Relaxed point defects in ScTaO4 (P2/c)

Each is one defect in a periodic cell, named by the atoms that it adds and removes. Nearby atoms may have rearranged, and its site needn't be the most stable one. Unless it was free, the lattice is the bulk crystal's, which may come from another functional.

Cr in place of one Sc atom (CrO160Sc39Ta40, charge -2, atomic moments summing to 4.3 μB), relaxed in r2SCAN:
240
Lattice="-14.5454 0 5.1097 -9.487 11.3792 -5.1087 -9.487 -11.3792 -5.1087" pbc="T T T"
Ta -16.605 -1.832 -8.933
Cr -19.006 0.922 -8.94
O -20.184 -0.669 -8.139
O -15.335 -0.649 -8.148
O -15.567 -3.462 -7.983
O -20.377 2.244 -8.013
O -15.571 2.246 -7.999
O -17.689 -2.251 -7.325
O -17.664 3.475 -7.303
O -22.722 0.658 -7.182
O -17.921 0.659 -7.169
Sc -14.239 -6.702 -6.364
Ta -16.662 -3.859 -6.388
Ta -21.473 -3.847 -6.39
Sc -23.864 -1.004 -6.392
Sc -19.072 -0.966 -6.426
Sc -14.272 -0.997 -6.39
Ta -16.689 1.834 -6.401
Ta -21.444 1.85 -6.429
Sc -19.062 4.683 -6.389
Sc -14.286 4.677 -6.408
Ta -11.862 7.52 -6.384
O -20.223 -5.034 -5.594
O -15.413 -5.04 -5.587
O -10.607 -5.023 -5.594
O -29.835 0.658 -5.589
O -25.027 0.656 -5.589
O -20.223 0.659 -5.581
O -15.409 0.655 -5.598
O -10.605 0.655 -5.593
O -15.421 6.346 -5.59
O -10.609 6.339 -5.592
O -10.861 -7.904 -5.469
O -15.644 -7.932 -5.437
O -25.251 -2.24 -5.441
O -20.443 -2.24 -5.445
O -15.638 -2.246 -5.44
O -10.832 -2.234 -5.44
O -25.251 3.446 -5.439
O -15.622 3.448 -5.416
O -10.829 3.448 -5.441
O -20.438 3.452 -5.442
O -10.835 9.129 -5.447
O -12.954 -9.133 -4.774
O -17.746 -3.457 -4.772
O -22.56 -3.449 -4.774
O -12.944 -3.443 -4.78
O -27.361 2.242 -4.778
O -22.546 2.246 -4.773
O -17.756 2.249 -4.769
O -12.939 2.238 -4.782
O -12.958 7.917 -4.789
O -17.981 -6.346 -4.627
O -13.171 -6.349 -4.607
O -32.372 -0.669 -4.634
O -27.585 -0.651 -4.632
O -22.783 -0.654 -4.627
O -17.981 -0.659 -4.626
O -13.17 -0.65 -4.628
O -22.783 5.039 -4.622
O -17.973 5.043 -4.627
O -13.176 5.032 -4.637
Sc -14.315 -10.369 -3.832
Ta -11.896 -7.554 -3.813
Ta -16.729 -7.524 -3.829
Sc -23.936 -4.686 -3.831
Sc -19.134 -4.68 -3.835
Sc -14.317 -4.694 -3.835
Sc -9.519 -4.685 -3.832
Ta -26.339 -1.827 -3.834
Ta -21.523 -1.83 -3.845
Ta -16.733 -1.835 -3.839
Ta -11.924 -1.83 -3.833
Ta -7.114 -1.83 -3.83
Sc -28.755 1.011 -3.831
Sc -23.919 1.02 -3.842
Sc -19.132 1.006 -3.842
Sc -14.34 1.012 -3.849
Sc -9.519 1.011 -3.832
Ta -21.539 3.841 -3.84
Ta -26.341 3.855 -3.833
Ta -16.724 3.855 -3.838
Ta -11.927 3.858 -3.841
Ta -7.111 3.858 -3.823
Sc -19.134 6.693 -3.831
Sc -14.324 6.691 -3.829
Sc -9.519 6.699 -3.832
Ta -11.92 9.547 -3.839
Ta -16.732 9.552 -3.829
O -5.867 -6.349 -3.057
O -25.098 -6.336 -3.036
O -20.287 -6.34 -3.04
O -15.487 -6.342 -3.031
O -10.665 -6.336 -3.036
O -20.284 -0.655 -3.028
O -15.482 -0.654 -3.041
O -10.673 -0.65 -3.036
O -5.868 -0.65 -3.036
O -25.087 -0.65 -3.039
O -25.088 5.033 -3.036
O -20.285 5.028 -3.041
O -15.479 5.038 -3.028
O -10.675 5.034 -3.04
O -5.862 5.032 -3.027
O -15.485 10.728 -3.03
O -20.525 -9.134 -2.89
O -15.709 -9.137 -2.885
O -25.311 -3.442 -2.884
O -20.509 -3.444 -2.884
O -15.7 -3.448 -2.882
O -10.897 -3.442 -2.884
O -6.094 -3.444 -2.884
O -25.308 2.243 -2.886
O -20.501 2.243 -2.875
O -15.701 2.244 -2.88
O -10.899 2.242 -2.886
O -6.099 2.238 -2.882
O -20.511 7.93 -2.889
O -15.708 7.931 -2.887
O -10.903 7.919 -2.89
O -22.632 -7.927 -2.221
O -17.819 -7.933 -2.224
O -13.034 -7.924 -2.216
O -27.423 -2.235 -2.224
O -22.617 -2.238 -2.229
O -17.816 -2.241 -2.224
O -13.011 -2.236 -2.225
O -8.205 -2.233 -2.224
O -27.426 3.447 -2.226
O -22.62 3.447 -2.219
O -17.813 3.449 -2.222
O -13.011 3.448 -2.231
O -8.208 3.448 -2.223
O -17.819 9.14 -2.221
O -13.023 9.125 -2.223
O -18.043 -10.723 -2.074
O -27.65 -5.034 -2.072
O -22.846 -5.031 -2.072
O -18.04 -5.034 -2.079
O -13.236 -5.029 -2.065
O -8.431 -5.023 -2.07
O -27.645 0.655 -2.076
O -22.841 0.655 -2.072
O -18.039 0.654 -2.072
O -13.239 0.656 -2.081
O -8.433 0.655 -2.071
O -27.657 6.339 -2.075
O -22.847 6.346 -2.069
O -18.042 6.347 -2.071
O -13.234 6.337 -2.068
O -8.429 6.339 -2.071
Ta -16.792 -9.548 -1.277
Sc -24.008 -6.697 -1.274
Sc -19.196 -6.697 -1.28
Sc -14.387 -6.697 -1.274
Ta -26.405 -3.85 -1.28
Ta -21.6 -3.85 -1.277
Ta -16.791 -3.856 -1.278
Ta -11.983 -3.85 -1.277
Ta -7.179 -3.85 -1.274
Sc -23.996 -1.005 -1.283
Sc -19.188 -1.002 -1.274
Sc -14.395 -1.002 -1.28
Sc -9.588 -1.005 -1.271
Sc -4.766 -0.997 -1.274
Ta -26.401 1.834 -1.283
Ta -21.59 1.833 -1.274
Ta -16.792 1.835 -1.277
Ta -11.993 1.834 -1.28
Ta -7.182 1.834 -1.271
Ta -2.349 1.834 -1.263
Sc -23.995 4.685 -1.276
Sc -19.195 4.679 -1.281
Sc -14.388 4.679 -1.273
Sc -9.588 4.684 -1.278
Ta -21.597 7.533 -1.272
Ta -16.792 7.527 -1.277
Sc -19.206 10.376 -1.271
Ta -21.627 -9.529 -1.233
O -20.347 -5.029 -0.489
O -15.544 -5.033 -0.475
O -10.738 -5.031 -0.481
O -20.344 0.656 -0.473
O -15.545 0.654 -0.482
O -10.742 0.656 -0.482
O -5.938 0.655 -0.477
O -1.117 0.66 -0.494
O -20.35 6.337 -0.486
O -15.541 6.347 -0.483
O -20.549 -7.924 -0.339
O -20.573 -2.236 -0.329
O -15.769 -2.241 -0.331
O -10.966 -2.238 -0.325
O -6.16 -2.235 -0.329
O -20.573 3.448 -0.323
O -15.771 3.449 -0.331
O -10.963 3.447 -0.334
O -20.561 9.124 -0.331
O -22.687 -3.442 0.33
O -17.884 -3.448 0.327
O -13.075 -3.444 0.331
O -8.272 -3.442 0.33
O -22.684 2.242 0.332
O -17.883 2.244 0.326
O -13.083 2.244 0.321
O -8.275 2.244 0.332
O -22.68 7.919 0.336
O -17.876 7.931 0.333
O -22.694 -9.135 0.35
O -22.919 -6.336 0.481
O -18.096 -6.342 0.477
O -22.91 -0.65 0.482
O -18.101 -0.654 0.487
O -13.299 -0.655 0.474
O -8.496 -0.65 0.485
O -3.703 -0.649 0.485
O -22.908 5.034 0.486
O -18.104 5.038 0.474
O -13.298 5.028 0.488
Ta -21.687 -7.554 1.259
Sc -19.266 -4.694 1.28
Sc -14.449 -4.681 1.281
Ta -16.85 -1.835 1.284
Ta -12.061 -1.83 1.291
Sc -19.244 1.012 1.295
Sc -14.452 1.007 1.287
Sc -9.665 1.02 1.288
Ta -12.044 3.841 1.286
Ta -16.86 3.855 1.285
Sc -19.26 6.691 1.275
O -15.602 -0.659 2.071
O -10.801 -0.654 2.073
O -15.837 -3.457 2.218
O -15.827 2.249 2.214
O -17.945 -2.246 2.886
O -13.14 -2.239 2.892
O -17.962 3.449 2.862
O -18.174 0.655 3.044
O -13.361 0.66 3.027
Sc -14.513 -0.965 3.872

Cr in place of one Sc atom (CrO160Sc39Ta40, atomic moments summing to 2.7 μB), relaxed in r2SCAN:
240
Lattice="-14.5454 0 5.1097 -9.487 11.3792 -5.1087 -9.487 -11.3792 -5.1087" pbc="T T T"
Ta -16.609 -1.82 -8.933
Cr -19.005 0.882 -8.941
O -20.136 -0.604 -8.191
O -15.358 -0.646 -8.141
O -20.325 2.188 -8.059
O -15.584 -3.433 -7.995
O -15.585 2.247 -7.982
O -22.479 -2.221 -7.337
O -17.687 -2.229 -7.326
O -17.961 0.703 -7.252
O -17.677 3.479 -7.293
O -22.703 0.654 -7.189
Sc -14.25 -6.702 -6.38
Ta -16.663 -3.855 -6.383
Ta -21.462 -3.845 -6.389
Sc -23.87 -0.996 -6.387
Sc -19.068 -0.985 -6.401
Sc -14.265 -1.003 -6.384
Ta -21.423 1.831 -6.434
Ta -16.692 1.829 -6.397
Sc -19.066 4.702 -6.377
Sc -14.274 4.677 -6.391
Ta -11.862 7.524 -6.389
O -20.219 -5.028 -5.591
O -15.411 -5.035 -5.59
O -10.608 -5.019 -5.591
O -15.44 0.649 -5.597
O -29.854 0.654 -5.581
O -25.024 0.661 -5.592
O -20.206 0.651 -5.594
O -10.608 0.66 -5.592
O -15.417 6.348 -5.592
O -10.609 6.35 -5.591
O -10.847 -7.901 -5.479
O -20.429 3.443 -5.452
O -15.64 -7.929 -5.435
O -25.252 -2.233 -5.438
O -20.441 -2.228 -5.445
O -15.638 -2.245 -5.435
O -10.835 -2.232 -5.438
O -25.25 3.448 -5.437
O -15.643 3.439 -5.437
O -10.834 3.453 -5.439
O -10.837 9.15 -5.446
O -12.939 -9.133 -4.79
O -17.75 -3.451 -4.777
O -22.552 -3.44 -4.786
O -12.947 -3.441 -4.78
O -22.532 2.234 -4.808
O -17.754 2.24 -4.775
O -12.947 2.247 -4.781
O -27.371 2.25 -4.782
O -12.941 7.946 -4.777
O -17.978 -6.341 -4.627
O -13.155 -6.349 -4.622
O -32.421 -0.604 -4.58
O -27.594 -0.643 -4.625
O -22.78 -0.649 -4.627
O -17.969 -0.647 -4.649
O -13.175 -0.647 -4.627
O -22.78 5.03 -4.631
O -17.972 5.046 -4.619
O -13.174 5.04 -4.631
Sc -14.317 -10.36 -3.832
Ta -16.729 -7.519 -3.83
Ta -11.886 -7.533 -3.849
Ta -7.151 -7.533 -3.814
Sc -23.936 -4.674 -3.836
Sc -19.13 -4.686 -3.825
Sc -14.317 -4.685 -3.829
Sc -9.518 -4.673 -3.832
Ta -26.34 -1.821 -3.833
Ta -21.529 -1.827 -3.835
Ta -16.731 -1.833 -3.834
Ta -11.922 -1.826 -3.832
Ta -7.115 -1.826 -3.831
Sc -28.753 1.02 -3.83
Sc -23.921 1.026 -3.841
Sc -19.126 1.007 -3.828
Sc -14.335 1.014 -3.841
Sc -9.518 1.015 -3.832
Ta -21.528 3.843 -3.845
Ta -26.341 3.86 -3.832
Ta -16.725 3.859 -3.832
Ta -11.924 3.863 -3.834
Ta -7.113 3.863 -3.829
Sc -19.133 6.706 -3.826
Sc -14.325 6.705 -3.833
Sc -9.518 6.701 -3.832
Ta -16.729 9.558 -3.829
Ta -11.915 9.559 -3.839
O -25.097 -6.333 -3.043
O -20.289 -6.35 -3.031
O -15.47 -6.348 -3.035
O -10.659 -6.344 -3.037
O -5.882 -6.349 -3.041
O -20.278 -0.652 -3.035
O -15.483 -0.652 -3.039
O -25.088 -0.641 -3.042
O -10.673 -0.647 -3.034
O -5.862 -0.647 -3.036
O -25.092 5.039 -3.035
O -20.286 5.032 -3.045
O -15.475 5.039 -3.036
O -10.676 5.044 -3.035
O -5.863 5.041 -3.032
O -15.475 10.737 -3.037
O -20.538 -9.145 -2.854
O -15.699 -9.129 -2.88
O -25.315 -3.437 -2.885
O -20.507 -3.444 -2.886
O -15.705 -3.45 -2.884
O -10.899 -3.44 -2.882
O -6.09 -3.441 -2.883
O -25.316 2.247 -2.886
O -20.505 2.241 -2.882
O -15.702 2.246 -2.881
O -6.09 2.247 -2.882
O -10.897 2.251 -2.882
O -20.518 7.939 -2.876
O -15.702 7.941 -2.882
O -10.882 7.958 -2.885
O -22.641 -7.937 -2.209
O -17.819 -7.931 -2.224
O -12.965 -7.945 -2.236
O -27.429 -2.233 -2.227
O -22.618 -2.235 -2.228
O -17.816 -2.243 -2.227
O -13.012 -2.238 -2.225
O -8.202 -2.231 -2.225
O -22.622 3.445 -2.237
O -27.429 3.451 -2.227
O -17.816 3.451 -2.225
O -13.008 3.456 -2.224
O -8.203 3.453 -2.224
O -17.817 9.146 -2.224
O -18.045 -10.719 -2.07
O -27.653 -5.032 -2.07
O -22.845 -5.025 -2.076
O -18.043 -5.044 -2.065
O -13.231 -5.037 -2.067
O -8.429 -5.02 -2.072
O -27.658 0.661 -2.071
O -22.842 0.66 -2.073
O -18.036 0.653 -2.072
O -13.24 0.661 -2.077
O -8.429 0.66 -2.071
O -27.658 6.345 -2.072
O -8.428 6.35 -2.072
O -22.851 6.351 -2.071
O -18.043 6.352 -2.069
O -13.228 6.357 -2.074
Ta -16.791 -9.543 -1.277
Sc -24.004 -6.677 -1.285
Sc -19.212 -6.714 -1.269
Sc -14.371 -6.714 -1.284
Ta -16.791 -3.862 -1.277
Ta -26.406 -3.845 -1.279
Ta -21.595 -3.849 -1.279
Ta -11.987 -3.849 -1.275
Ta -7.177 -3.845 -1.274
Sc -24 -1 -1.282
Sc -19.19 -1.004 -1.273
Sc -14.392 -1.004 -1.28
Sc -9.583 -1 -1.272
Sc -4.773 -1.003 -1.278
Ta -26.404 1.838 -1.279
Ta -21.594 1.838 -1.274
Ta -16.791 1.839 -1.277
Ta -11.989 1.838 -1.279
Ta -7.179 1.838 -1.274
Sc -23.996 4.683 -1.278
Sc -19.197 4.688 -1.281
Sc -14.386 4.688 -1.272
Sc -9.586 4.683 -1.275
Ta -21.608 7.534 -1.274
Ta -16.791 7.532 -1.277
Sc -19.2 10.383 -1.275
Ta -21.646 -9.548 -1.228
O -20.352 -5.037 -0.486
O -15.539 -5.044 -0.488
O -10.737 -5.025 -0.477
O -20.342 0.661 -0.476
O -15.547 0.653 -0.481
O -10.741 0.66 -0.48
O -5.925 0.661 -0.482
O -20.354 6.357 -0.48
O -15.539 6.352 -0.484
O -1.076 0.703 -0.411
O -20.618 -7.945 -0.317
O -20.57 -2.239 -0.328
O -15.766 -2.243 -0.326
O -10.964 -2.235 -0.324
O -6.153 -2.233 -0.326
O -10.961 3.445 -0.316
O -20.574 3.456 -0.329
O -15.766 3.451 -0.328
O -20.59 9.158 -0.325
O -22.684 -3.44 0.329
O -17.878 -3.449 0.331
O -13.076 -3.443 0.332
O -8.267 -3.437 0.332
O -17.881 2.247 0.327
O -13.078 2.241 0.329
O -8.266 2.247 0.333
O -22.686 2.251 0.329
O -17.881 7.942 0.329
O -22.7 7.958 0.332
O -22.744 -9.192 0.398
O -22.923 -6.344 0.483
O -18.112 -6.348 0.482
O -18.1 -0.652 0.486
O -13.304 -0.652 0.481
O -22.909 -0.647 0.481
O -8.494 -0.641 0.489
O -3.679 -0.646 0.478
O -22.907 5.044 0.482
O -18.107 5.039 0.483
O -13.297 5.032 0.492
Sc -19.265 -4.685 1.276
Sc -14.453 -4.686 1.271
Ta -16.852 -1.833 1.281
Ta -12.054 -1.827 1.282
Sc -19.247 1.014 1.288
Sc -14.456 1.007 1.275
Sc -9.661 1.026 1.287
Ta -12.054 3.843 1.292
Ta -16.857 3.859 1.278
Sc -19.258 6.705 1.28
O -15.614 -0.647 2.095
O -10.802 -0.649 2.073
O -15.832 -3.451 2.223
O -15.828 2.24 2.221
O -17.944 -2.245 2.882
O -13.142 -2.227 2.892
O -17.939 3.439 2.884
O -18.142 0.649 3.045
O -13.377 0.65 3.041
Sc -14.515 -0.986 3.847
Ta -16.89 1.829 3.843
